Relaxed structures: Sc2Ir3Rh3B4

In Sc2Ir3Rh3B4, one Rh atom in 6 (site 1 of 3) was replaced by Fe, Co or Au. All runs used one cell of 24 atoms, in which the atoms and the lattice relaxed.

Sc2Ir3Rh3B4 (P2/m), relaxed in PBEsol:
{"group": "P2/m", "cell": {"a": 5.318, "b": 3.053, "c": 9.274, "beta": 90.19}, "sites": [["B", "2m", 0.2488, 0, 0.584], ["B", "2m", 0.2496, 0, 0.9177], ["Ir", "1h", 0.5, 0.5, 0.5], ["Ir", "2n", 0.2489, 0.5, 0.7508], ["Rh", "1b", 0, 0.5, 0], ["Rh", "1e", 0.5, 0.5, 0], ["Rh", "1f", 0, 0.5, 0.5], ["Sc", "2m", 0.2507, 0, 0.2512]]}

Fe substituting for Rh (site 1 of 3) in Sc2Ir3Rh3B4 (P2/m), 1 in 6, spin-polarized, relaxed in PBEsol:
{"group": "C2/m", "cell": {"a": 10.811, "b": 5.814, "c": 10.855, "beta": 119.8}, "sites": [["B", "8j", 0.1568, 0.2417, 0.0754], ["B", "8j", 0.1691, 0.2496, 0.5859], ["Fe", "2a", 0, 0, 0], ["Ir", "2c", 0, 0, 0.5], ["Ir", "2d", 0, 0.5, 0.5], ["Ir", "4i", 0.2439, 0, 0.2463], ["Ir", "4i", 0.2468, 0.5, 0.2474], ["Rh", "2b", 0, 0.5, 0], ["Rh", "4i", 0.247, 0, 0.9973], ["Rh", "4i", 0.25, 0.5, 0.5002], ["Sc", "8j", 0.0007, 0.2487, 0.7536]]}

Co substituting for Rh (site 1 of 3) in Sc2Ir3Rh3B4 (P2/m), 1 in 6, relaxed in PBEsol:
{"group": "C2/m", "cell": {"a": 10.564, "b": 6.073, "c": 10.618, "beta": 119.52}, "sites": [["B", "8j", 0.0808, 0.2564, 0.9237], ["B", "8j", 0.0833, 0.2498, 0.4139], ["Co", "2b", 0, 0.5, 0], ["Ir", "2c", 0, 0, 0.5], ["Ir", "2d", 0, 0.5, 0.5], ["Ir", "4i", 0.0007, 0, 0.248], ["Ir", "4i", 0.0039, 0.5, 0.2457], ["Rh", "2a", 0, 0, 0], ["Rh", "4i", 0.2482, 0.5, 0.0037], ["Rh", "4i", 0.2499, 0.5, 0.4998], ["Sc", "8j", 0.2491, 0.2509, 0.249]]}

Au substituting for Rh (site 1 of 3) in Sc2Ir3Rh3B4 (P2/m), 1 in 6, relaxed in PBEsol:
{"group": "C2/m", "cell": {"a": 10.599, "b": 6.213, "c": 10.675, "beta": 119.61}, "sites": [["Au", "2b", 0, 0.5, 0], ["B", "8j", 0.085, 0.2497, 0.4182], ["B", "8j", 0.0863, 0.2444, 0.9099], ["Ir", "2c", 0, 0, 0.5], ["Ir", "2d", 0, 0.5, 0.5], ["Ir", "4i", 0.0002, 0.5, 0.7502], ["Ir", "4i", 0.0035, 0, 0.2508], ["Rh", "2a", 0, 0, 0], ["Rh", "4i", 0.2494, 0.5, 0.4988], ["Rh", "4i", 0.2495, 0, 0.0001], ["Sc", "8j", 0.2396, 0.2525, 0.739]]}
